Relaxed structures from a DFT study of these cases:
- HfCl4 adsorbed on a full inhibitor layer of ethanol (bound by EtOH → C2H5O* + ½ H2; 6.7 per nm²) on bare TiN(100)
- the reaction HfCl4 → HfCl3* + Cl* at a full inhibitor layer of ethanol (bound by EtOH → C2H5O* + ½ H2; 6.7 per nm²) on bare TiN(100)
- the reaction [C2H5O]* + HfCl4 → Cl* + [C2H5O]HfCl3 at a full inhibitor layer of ethanol (bound by EtOH → C2H5O* + ½ H2; 6.7 per nm²) on bare TiN(100)
- HfCl4 adsorbed on a full inhibitor layer of ethanol (bound by EtOH → C2H5O* + ½ H2; 6.7 per nm²), less one molecule per cell, on bare TiN(100)
- the reaction HfCl4 → HfCl3* + Cl* at a full inhibitor layer of ethanol (bound by EtOH → C2H5O* + ½ H2; 6.7 per nm²), less one molecule per cell, on bare TiN(100)
- the reaction HfCl4 → HfCl4* (between the inhibitors) at a full inhibitor layer of ethanol (bound by EtOH → C2H5O* + ½ H2; 6.7 per nm²), less one molecule per cell, on bare TiN(100)
- the reaction [C2H5O]* + HfCl4 → Cl* + [C2H5O]HfCl3 at a full inhibitor layer of ethanol (bound by EtOH → C2H5O* + ½ H2; 6.7 per nm²), less one molecule per cell, on bare TiN(100)

They can include metastable forms and reference structures, such as a clean host or a free molecule. Learned potentials proposed many of the starting structures, and made any amorphous part.

A slab (C22Cl4H55HfN80O11Ti80), relaxed in r2SCAN+rVV10 with the first 80 atoms held:
253
Lattice="13.3585 0 0 0 13.3585 0 0 0 30" pbc="T T F"
N 0 0 6
N 6.679 0 6
Ti 4.676 0.668 6
Ti 11.355 0.668 6
N 2.672 1.336 6
N 9.351 1.336 6
Ti 0.668 2.004 6
Ti 7.347 2.004 6
N 5.343 2.672 6
N 12.023 2.672 6
Ti 3.34 3.34 6
Ti 10.019 3.34 6
N 1.336 4.008 6
N 8.015 4.008 6
Ti 6.011 4.676 6
Ti 12.691 4.676 6
N 4.008 5.343 6
N 10.687 5.343 6
Ti 2.004 6.011 6
Ti 8.683 6.011 6
N 0 6.679 6
N 6.679 6.679 6
Ti 4.676 7.347 6
Ti 11.355 7.347 6
N 2.672 8.015 6
N 9.351 8.015 6
Ti 0.668 8.683 6
Ti 7.347 8.683 6
N 5.343 9.351 6
N 12.023 9.351 6
Ti 3.34 10.019 6
Ti 10.019 10.019 6
N 1.336 10.687 6
N 8.015 10.687 6
Ti 6.011 11.355 6
Ti 12.691 11.355 6
N 4.008 12.023 6
N 10.687 12.023 6
Ti 2.004 12.691 6
Ti 8.683 12.691 6
Ti 0 0 8.112
Ti 6.679 0 8.112
N 4.676 0.668 8.112
N 11.355 0.668 8.112
Ti 2.672 1.336 8.112
Ti 9.351 1.336 8.112
N 0.668 2.004 8.112
N 7.347 2.004 8.112
Ti 5.343 2.672 8.112
Ti 12.023 2.672 8.112
N 3.34 3.34 8.112
N 10.019 3.34 8.112
Ti 1.336 4.008 8.112
Ti 8.015 4.008 8.112
N 6.011 4.676 8.112
N 12.691 4.676 8.112
Ti 4.008 5.343 8.112
Ti 10.687 5.343 8.112
N 2.004 6.011 8.112
N 8.683 6.011 8.112
Ti 0 6.679 8.112
Ti 6.679 6.679 8.112
N 4.676 7.347 8.112
N 11.355 7.347 8.112
Ti 2.672 8.015 8.112
Ti 9.351 8.015 8.112
N 0.668 8.683 8.112
N 7.347 8.683 8.112
Ti 5.343 9.351 8.112
Ti 12.023 9.351 8.112
N 3.34 10.019 8.112
N 10.019 10.019 8.112
Ti 1.336 10.687 8.112
Ti 8.015 10.687 8.112
N 6.011 11.355 8.112
N 12.691 11.355 8.112
Ti 4.008 12.023 8.112
Ti 10.687 12.023 8.112
N 2.004 12.691 8.112
N 8.683 12.691 8.112
Ti 4.675 0.64 10.223
Ti 11.361 0.709 10.217
N 9.349 1.332 10.244
Ti 0.671 2.005 10.221
Ti 7.35 2.006 10.23
N 5.346 2.673 10.247
Ti 3.341 3.332 10.226
Ti 10.023 3.366 10.225
N 1.333 4.021 10.238
Ti 12.652 4.642 10.216
Ti 6.018 4.71 10.224
Ti 2.042 6.04 10.219
Ti 8.677 5.978 10.228
N 0.003 6.668 10.236
Ti 4.667 7.318 10.222
Ti 11.352 7.362 10.222
N 9.346 8.005 10.236
Ti 0.668 8.685 10.219
Ti 7.347 8.68 10.223
N 5.343 9.35 10.245
Ti 3.335 10.01 10.221
Ti 10.018 10.019 10.221
N 1.339 10.699 10.231
Ti 12.681 11.316 10.217
Ti 6.015 11.386 10.222
N 10.682 12.033 10.238
Ti 2.041 12.722 10.213
Ti 8.644 12.657 10.212
N 0.002 13.349 10.236
N 6.677 0.005 10.267
N 2.677 1.343 10.258
N 12.02 2.67 10.264
N 8.013 4.001 10.264
N 4.01 5.336 10.268
N 10.684 5.352 10.266
N 6.681 6.684 10.263
N 2.674 8.021 10.257
N 12.021 9.347 10.255
N 8.01 10.678 10.259
N 4.01 12.017 10.266
Ti 13.35 0.017 12.209
Ti 9.359 1.331 12.217
Ti 5.342 2.668 12.217
Ti 1.331 3.994 12.216
Ti 13.356 6.704 12.204
Ti 9.361 8.028 12.218
Ti 5.34 9.349 12.211
Ti 1.327 10.68 12.209
Ti 10.691 12.006 12.211
N 4.671 0.682 12.319
N 11.35 0.652 12.348
N 0.666 2.003 12.295
N 7.349 1.998 12.304
N 3.333 3.331 12.312
N 10.027 3.325 12.308
N 6.021 4.664 12.311
N 12.7 4.681 12.308
N 1.988 6.017 12.33
N 8.68 6.016 12.303
N 4.671 7.363 12.312
N 11.364 7.366 12.311
N 0.662 8.688 12.305
N 7.345 8.687 12.304
N 3.335 10.011 12.304
N 10.03 10.016 12.314
N 6.013 11.337 12.306
N 12.693 11.367 12.338
N 1.987 12.691 12.318
N 8.697 12.689 12.327
Ti 10.707 5.338 12.535
Ti 3.99 5.354 12.544
Ti 3.991 12.029 12.543
Ti 2.668 1.345 12.569
Ti 12.027 2.665 12.592
Ti 8.009 4.003 12.568
Ti 6.696 6.679 12.573
Ti 2.671 8.032 12.576
Ti 12.024 9.355 12.581
Ti 8.005 10.667 12.561
Ti 6.694 13.352 12.574
O 6.666 0.09 14.38
O 2.514 1.307 14.391
O 12.116 2.682 14.393
O 8.082 3.849 14.375
O 4.03 5.177 14.361
O 10.693 5.536 14.354
O 6.68 6.803 14.37
O 2.571 8.036 14.394
O 12.156 9.452 14.41
O 8.112 10.627 14.373
O 3.997 11.862 14.356
H 10.121 7.488 14.692
H 4.446 3.209 14.751
H 0.033 5.023 14.823
H 4.313 9.898 14.845
H 1.219 3.675 14.941
H 0.621 0.788 14.99
H 0.718 9.892 14.999
H 10.002 11.095 15.011
H 12.934 11.252 15.009
H 8.547 1.976 15.073
H 9.863 3.17 15.104
H 5.741 4.378 15.143
H 1.859 12.864 15.097
C 1.677 0.578 15.249
C 4.655 4.213 15.167
H 2.045 6.231 15.174
C 10.075 6.488 15.175
H 0.762 7.469 15.178
H 6.427 8.672 15.155
C 13.033 10.177 15.231
C 4.537 10.908 15.23
H 4.94 0.644 15.32
H 6.216 1.879 15.259
C 8.789 3.037 15.274
H 9.016 6.226 15.288
C 1.842 7.294 15.338
H 5.031 7.567 15.291
H 5.63 11.03 15.259
C 8.951 11.193 15.338
C 6.023 0.804 15.402
C 0.362 4.172 15.418
C 6.126 7.632 15.358
H 8.716 12.262 15.422
C 12.572 3.204 15.602
H 11.739 3.715 16.103
H 12.884 2.374 16.246
Cl 11.209 0.14 16.378
H 0.704 4.547 16.387
H 11.835 6.833 16.358
C 10.784 6.582 16.512
H 3.057 4.053 16.607
C 4.129 4.256 16.588
H 9.056 9.44 16.583
H 2.849 10.925 16.567
C 3.934 11.045 16.614
C 1.932 0.944 16.698
C 8.426 3.388 16.705
C 6.605 7.223 16.738
C 12.745 9.93 16.697
C 8.77 10.49 16.669
C 6.54 0.37 16.76
H 7.609 0.573 16.85
H 7.683 7.367 16.835
C 2.227 7.682 16.751
H 1.72 1.999 16.883
H 7.359 3.241 16.887
H 8.667 4.432 16.91
H 6.383 6.171 16.922
H 3.292 7.501 16.912
H 2.025 8.737 16.939
H 12.868 8.876 16.946
H 11.718 10.219 16.932
H 6.385 12.658 16.905
H 2.977 0.757 16.952
H 4.303 5.237 17.034
H 10.728 5.632 17.047
H 7.726 10.54 16.986
H 4.152 12.027 17.037
H 10.335 7.358 17.136
H 4.63 3.502 17.201
H 4.335 10.28 17.284
H 0.064 10.516 17.321
H 1.308 0.336 17.36
H 8.98 2.762 17.41
H 9.385 10.956 17.443
H 1.663 7.087 17.475
H 6.111 7.825 17.505
H 6.023 0.907 17.56
Hf 11.233 0.524 18.648
Cl 11.859 2.691 19.111
Cl 9.133 0.137 19.503
Cl 12.724 12.439 19.642

A slab (C22Cl4H55HfN80O11Ti80), relaxed in r2SCAN+rVV10 with the first 80 atoms held:
253
Lattice="13.3585 0 0 0 13.3585 0 0 0 30" pbc="T T F"
N 0 0 6
N 6.679 0 6
Ti 4.676 0.668 6
Ti 11.355 0.668 6
N 2.672 1.336 6
N 9.351 1.336 6
Ti 0.668 2.004 6
Ti 7.347 2.004 6
N 5.343 2.672 6
N 12.023 2.672 6
Ti 3.34 3.34 6
Ti 10.019 3.34 6
N 1.336 4.008 6
N 8.015 4.008 6
Ti 6.011 4.676 6
Ti 12.691 4.676 6
N 4.008 5.343 6
N 10.687 5.343 6
Ti 2.004 6.011 6
Ti 8.683 6.011 6
N 0 6.679 6
N 6.679 6.679 6
Ti 4.676 7.347 6
Ti 11.355 7.347 6
N 2.672 8.015 6
N 9.351 8.015 6
Ti 0.668 8.683 6
Ti 7.347 8.683 6
N 5.343 9.351 6
N 12.023 9.351 6
Ti 3.34 10.019 6
Ti 10.019 10.019 6
N 1.336 10.687 6
N 8.015 10.687 6
Ti 6.011 11.355 6
Ti 12.691 11.355 6
N 4.008 12.023 6
N 10.687 12.023 6
Ti 2.004 12.691 6
Ti 8.683 12.691 6
Ti 0 0 8.112
Ti 6.679 0 8.112
N 4.676 0.668 8.112
N 11.355 0.668 8.112
Ti 2.672 1.336 8.112
Ti 9.351 1.336 8.112
N 0.668 2.004 8.112
N 7.347 2.004 8.112
Ti 5.343 2.672 8.112
Ti 12.023 2.672 8.112
N 3.34 3.34 8.112
N 10.019 3.34 8.112
Ti 1.336 4.008 8.112
Ti 8.015 4.008 8.112
N 6.011 4.676 8.112
N 12.691 4.676 8.112
Ti 4.008 5.343 8.112
Ti 10.687 5.343 8.112
N 2.004 6.011 8.112
N 8.683 6.011 8.112
Ti 0 6.679 8.112
Ti 6.679 6.679 8.112
N 4.676 7.347 8.112
N 11.355 7.347 8.112
Ti 2.672 8.015 8.112
Ti 9.351 8.015 8.112
N 0.668 8.683 8.112
N 7.347 8.683 8.112
Ti 5.343 9.351 8.112
Ti 12.023 9.351 8.112
N 3.34 10.019 8.112
N 10.019 10.019 8.112
Ti 1.336 10.687 8.112
Ti 8.015 10.687 8.112
N 6.011 11.355 8.112
N 12.691 11.355 8.112
Ti 4.008 12.023 8.112
Ti 10.687 12.023 8.112
N 2.004 12.691 8.112
N 8.683 12.691 8.112
Ti 4.675 0.64 10.223
Ti 11.362 0.709 10.218
N 9.35 1.332 10.243
Ti 0.673 2.005 10.221
Ti 7.351 2.007 10.229
N 5.347 2.673 10.246
Ti 3.341 3.333 10.225
Ti 10.023 3.365 10.224
N 1.334 4.022 10.237
Ti 12.652 4.641 10.214
Ti 6.018 4.711 10.223
Ti 2.042 6.04 10.219
Ti 8.677 5.978 10.227
N 0.003 6.669 10.235
Ti 4.668 7.32 10.222
Ti 11.353 7.363 10.221
N 9.345 8.005 10.234
Ti 0.666 8.689 10.223
Ti 7.345 8.68 10.221
N 5.341 9.351 10.245
Ti 3.331 10.011 10.225
Ti 10.021 10.018 10.221
N 1.339 10.7 10.233
Ti 12.683 11.313 10.22
Ti 6.013 11.385 10.221
N 10.683 12.033 10.237
Ti 2.039 12.72 10.218
Ti 8.645 12.659 10.211
N 0.003 13.349 10.237
N 6.677 0.006 10.265
N 2.677 1.343 10.258
N 12.021 2.67 10.264
N 8.013 4.001 10.263
N 4.011 5.337 10.268
N 10.684 5.352 10.264
N 6.681 6.684 10.262
N 2.673 8.022 10.258
N 12.02 9.346 10.256
N 8.01 10.678 10.258
N 4.008 12.017 10.267
Ti 13.353 0.022 12.209
Ti 9.36 1.331 12.216
Ti 5.344 2.668 12.216
Ti 1.331 3.996 12.216
Ti 13.355 6.704 12.203
Ti 9.36 8.026 12.214
Ti 5.339 9.349 12.212
Ti 1.317 10.678 12.221
Ti 10.693 12.002 12.21
N 4.673 0.683 12.318
N 11.351 0.653 12.348
N 0.668 2.003 12.297
N 7.35 1.998 12.302
N 3.336 3.334 12.31
N 10.028 3.325 12.308
N 6.022 4.664 12.311
N 12.701 4.682 12.306
N 1.988 6.017 12.331
N 8.681 6.017 12.303
N 4.671 7.363 12.312
N 11.362 7.363 12.301
N 0.657 8.686 12.31
N 7.344 8.686 12.302
N 3.333 10.011 12.306
N 10.03 10.015 12.309
N 6.014 11.338 12.304
N 12.687 11.364 12.337
N 1.987 12.695 12.331
N 8.698 12.689 12.324
Ti 10.708 5.336 12.531
Ti 3.992 5.353 12.545
Ti 8.002 10.667 12.546
Ti 3.99 12.03 12.541
Ti 2.674 1.351 12.572
Ti 12.028 2.666 12.594
Ti 8.009 4.005 12.566
Ti 6.696 6.681 12.576
Ti 2.673 8.031 12.571
Ti 12.019 9.35 12.62
Ti 6.697 13.353 12.571
O 6.684 0.089 14.377
O 2.563 1.358 14.397
O 12.128 2.685 14.393
O 8.084 3.853 14.374
O 4.033 5.184 14.361
O 10.703 5.524 14.352
O 6.685 6.802 14.373
O 2.574 8.047 14.395
O 12.046 9.351 14.429
O 8.109 10.619 14.364
O 4.022 11.852 14.358
H 10.116 7.468 14.702
H 4.418 3.223 14.812
H 0.037 5.022 14.823
H 4.411 9.891 14.806
H 1.24 3.687 14.913
H 10.013 11.153 14.894
H 0.147 11.57 14.857
H 1.226 10.143 14.968
H 0.731 0.723 15.069
H 8.566 1.984 15.069
H 9.875 3.186 15.085
H 5.741 4.381 15.144
H 0.754 7.42 15.104
H 5.734 11.047 15.134
C 4.653 4.236 15.19
H 2.082 6.236 15.183
C 10.085 6.467 15.182
H 6.419 8.66 15.178
C 4.645 10.903 15.184
H 2.062 12.9 15.172
C 1.805 0.598 15.302
H 6.225 1.876 15.259
C 8.804 3.047 15.267
H 9.03 6.196 15.305
C 1.833 7.293 15.318
H 5.046 7.531 15.336
C 8.983 11.175 15.298
H 4.978 0.616 15.36
C 6.059 0.798 15.413
C 0.385 4.171 15.407
C 6.141 7.614 15.38
C 0.412 10.697 15.455
H 8.708 12.225 15.459
C 12.609 3.187 15.602
C 12.556 9.811 15.646
Cl 11.232 0.159 16.144
H 11.783 3.679 16.133
H 12.946 2.348 16.221
H 11.768 10.367 16.172
H 12.808 8.947 16.276
H 0.738 4.541 16.373
H 11.858 6.809 16.352
H 9.233 9.354 16.414
H 0.786 11.051 16.418
C 10.806 6.56 16.513
C 4.15 4.345 16.616
C 8.937 10.39 16.594
C 4.148 11.01 16.612
C 2.075 1.022 16.733
C 8.456 3.396 16.702
H 3.077 4.155 16.662
C 6.658 7.205 16.746
C 2.131 7.716 16.742
H 3.077 10.813 16.662
C 6.623 0.38 16.757
H 7.686 0.622 16.822
H 7.731 7.386 16.827
H 1.793 2.062 16.904
H 7.395 3.229 16.902
H 8.678 4.447 16.896
H 6.477 6.143 16.922
H 1.865 8.761 16.912
H 6.51 12.663 16.903
H 3.137 0.912 16.962
H 4.342 5.343 17.015
H 10.757 5.608 17.047
H 3.196 7.597 16.952
H 7.926 10.396 17.007
H 4.334 12.009 17.011
H 10.362 7.332 17.147
H 4.66 10.282 17.247
H 4.655 3.614 17.253
H 9.613 10.814 17.343
H 1.514 0.389 17.429
H 9.036 2.785 17.4
H 1.57 7.097 17.447
H 6.156 7.78 17.529
H 6.107 0.897 17.571
Hf 11.41 0.095 18.434
Cl 12.653 11.608 19.038
Cl 12.436 2.014 19.188
Cl 9.31 13.309 19.363

A slab (C22Cl4H55HfN80O11Ti80), relaxed in r2SCAN+rVV10 with the first 80 atoms held:
253
Lattice="13.3585 0 0 0 13.3585 0 0 0 30" pbc="T T F"
N 0 0 6
N 6.679 0 6
Ti 4.676 0.668 6
Ti 11.355 0.668 6
N 2.672 1.336 6
N 9.351 1.336 6
Ti 0.668 2.004 6
Ti 7.347 2.004 6
N 5.343 2.672 6
N 12.023 2.672 6
Ti 3.34 3.34 6
Ti 10.019 3.34 6
N 1.336 4.008 6
N 8.015 4.008 6
Ti 6.011 4.676 6
Ti 12.691 4.676 6
N 4.008 5.343 6
N 10.687 5.343 6
Ti 2.004 6.011 6
Ti 8.683 6.011 6
N 0 6.679 6
N 6.679 6.679 6
Ti 4.676 7.347 6
Ti 11.355 7.347 6
N 2.672 8.015 6
N 9.351 8.015 6
Ti 0.668 8.683 6
Ti 7.347 8.683 6
N 5.343 9.351 6
N 12.023 9.351 6
Ti 3.34 10.019 6
Ti 10.019 10.019 6
N 1.336 10.687 6
N 8.015 10.687 6
Ti 6.011 11.355 6
Ti 12.691 11.355 6
N 4.008 12.023 6
N 10.687 12.023 6
Ti 2.004 12.691 6
Ti 8.683 12.691 6
Ti 0 0 8.112
Ti 6.679 0 8.112
N 4.676 0.668 8.112
N 11.355 0.668 8.112
Ti 2.672 1.336 8.112
Ti 9.351 1.336 8.112
N 0.668 2.004 8.112
N 7.347 2.004 8.112
Ti 5.343 2.672 8.112
Ti 12.023 2.672 8.112
N 3.34 3.34 8.112
N 10.019 3.34 8.112
Ti 1.336 4.008 8.112
Ti 8.015 4.008 8.112
N 6.011 4.676 8.112
N 12.691 4.676 8.112
Ti 4.008 5.343 8.112
Ti 10.687 5.343 8.112
N 2.004 6.011 8.112
N 8.683 6.011 8.112
Ti 0 6.679 8.112
Ti 6.679 6.679 8.112
N 4.676 7.347 8.112
N 11.355 7.347 8.112
Ti 2.672 8.015 8.112
Ti 9.351 8.015 8.112
N 0.668 8.683 8.112
N 7.347 8.683 8.112
Ti 5.343 9.351 8.112
Ti 12.023 9.351 8.112
N 3.34 10.019 8.112
N 10.019 10.019 8.112
Ti 1.336 10.687 8.112
Ti 8.015 10.687 8.112
N 6.011 11.355 8.112
N 12.691 11.355 8.112
Ti 4.008 12.023 8.112
Ti 10.687 12.023 8.112
N 2.004 12.691 8.112
N 8.683 12.691 8.112
Ti 4.668 0.63 10.228
Ti 11.372 0.695 10.22
N 9.352 1.337 10.242
Ti 7.35 2.016 10.233
N 5.337 2.671 10.249
Ti 3.329 3.352 10.239
Ti 10.015 3.376 10.231
N 1.333 4.015 10.242
Ti 6.023 4.705 10.233
Ti 12.675 4.652 10.236
Ti 2.042 6.023 10.232
Ti 8.671 5.972 10.229
N 0.006 6.669 10.238
Ti 4.664 7.317 10.227
Ti 11.352 7.352 10.223
N 9.346 8.004 10.236
Ti 0.669 8.677 10.219
Ti 7.351 8.693 10.226
N 12.021 9.34 10.242
N 5.346 9.351 10.244
Ti 3.344 10.017 10.223
Ti 10.02 10.018 10.216
N 1.339 10.688 10.225
Ti 12.683 11.321 10.202
Ti 6.021 11.386 10.219
N 10.679 12.031 10.226
Ti 2.018 12.708 10.221
Ti 8.638 12.665 10.209
N 0 13.35 10.23
N 6.676 0.011 10.265
N 2.672 1.341 10.273
Ti 0.671 2.004 10.254
N 12.02 2.674 10.269
N 8.01 4.003 10.263
N 4.015 5.339 10.272
N 10.686 5.349 10.266
N 6.683 6.687 10.271
N 2.675 8.021 10.253
N 8.013 10.684 10.256
N 4.007 12.016 10.261
Ti 9.359 1.338 12.212
Ti 5.329 2.664 12.215
Ti 13.351 6.688 12.213
Ti 9.367 8.032 12.21
Ti 5.346 9.357 12.212
Ti 1.331 10.685 12.2
Ti 10.691 12.004 12.197
N 4.659 0.67 12.315
N 11.331 0.654 12.299
N 7.349 2.014 12.318
N 3.351 3.33 12.314
N 10.019 3.334 12.326
Ti 1.362 4.004 12.311
N 6.023 4.667 12.311
N 12.694 4.685 12.303
N 2.009 6.032 12.314
N 8.682 6.016 12.321
N 4.677 7.373 12.302
N 11.362 7.363 12.302
N 0.66 8.684 12.307
N 7.357 8.705 12.291
N 3.337 10.012 12.306
N 10.03 10.014 12.305
N 6.022 11.349 12.316
N 12.68 11.326 12.266
N 1.988 12.67 12.301
N 8.701 12.696 12.311
Ti 13.324 13.344 12.286
Ti 2.611 1.301 12.4
N 0.655 1.99 12.378
Ti 12.052 2.662 12.396
Ti 6.678 0.003 12.563
Ti 10.684 5.338 12.555
Ti 4.03 5.359 12.591
Ti 6.707 6.702 12.554
Ti 2.666 8.032 12.608
Ti 12.028 9.357 12.605
Ti 8.017 10.694 12.59
Ti 4.003 12.019 12.582
Ti 8.001 3.999 12.659
O 6.713 0.128 14.35
O 4.181 5.284 14.38
O 10.855 5.487 14.35
O 6.673 6.973 14.358
O 2.586 8.065 14.405
O 12.094 9.418 14.402
O 8.171 10.563 14.391
O 3.922 11.929 14.356
O 8.026 4.004 14.454
O 2.354 1.342 14.585
O 12.15 2.418 14.565
H 10.618 1.042 14.652
Cl 1.38 4.136 14.724
H 12.505 6.652 14.702
Cl 13.1 12.988 14.689
H 4.336 0.861 14.814
H 3.941 2.6 14.775
H 10.142 2.757 14.795
H 6.218 8.901 14.89
H 8.493 8.645 15.041
H 9.927 9.683 14.975
H 7.953 1.577 15.085
C 10.878 2.012 15.107
H 4.907 7.713 15.077
C 3.643 1.625 15.172
C 11.813 5.976 15.247
C 5.986 7.865 15.203
C 8.863 9.667 15.234
H 0.388 10.338 15.194
H 2.896 10.404 15.23
H 5.199 3.764 15.297
C 7.182 0.875 15.432
H 1.026 7.225 15.426
Hf 0.576 1.877 15.53
C 4.93 4.813 15.47
H 5.874 5.354 15.485
H 2.558 6.386 15.542
C 2.107 7.376 15.536
C 12.903 9.711 15.515
C 3.313 11.384 15.498
H 12.41 5.142 15.629
C 8.383 4.576 15.696
H 8.051 5.619 15.687
H 6.361 1.494 15.817
H 9.471 4.588 15.754
H 2.488 12.041 15.804
H 13.316 8.771 15.887
H 10.588 7.582 15.998
H 11.612 11.28 16.245
H 8.609 12.81 16.163
H 5.154 10.601 16.294
C 11.179 6.75 16.384
C 7.714 13.322 16.515
C 10.861 1.86 16.611
C 12.134 10.399 16.622
C 4.326 11.238 16.614
C 3.667 1.658 16.685
C 6.389 7.68 16.657
C 8.68 10.022 16.696
H 6.738 3.735 16.849
H 3.211 4.488 16.758
C 4.192 4.959 16.788
H 7.469 7.752 16.772
C 2.409 8.114 16.823
H 6.971 12.565 16.764
H 9.9 1.436 16.901
C 7.82 3.834 16.891
H 3.483 8.273 16.934
H 1.92 9.088 16.861
H 7.624 10.146 16.937
H 9.2 10.947 16.94
H 4.735 12.211 16.887
H 11.626 1.165 16.973
H 4.654 2.002 17.006
H 8.253 2.84 16.984
H 4.056 6.009 17.046
H 10.536 6.105 16.984
H 6.075 6.711 17.038
H 11.957 7.147 17.04
H 3.486 0.675 17.112
H 2.936 2.348 17.113
H 10.998 2.813 17.119
H 11.408 9.72 17.069
H 5.929 8.452 17.277
H 9.088 9.232 17.33
Cl 0.836 0.319 17.413
H 7.953 0.524 17.421
Cl 0.294 3.4 17.432
H 12.827 10.734 17.397
H 3.859 10.8 17.499
H 4.77 4.496 17.591
H 2.061 7.52 17.671
H 8.075 4.391 17.797
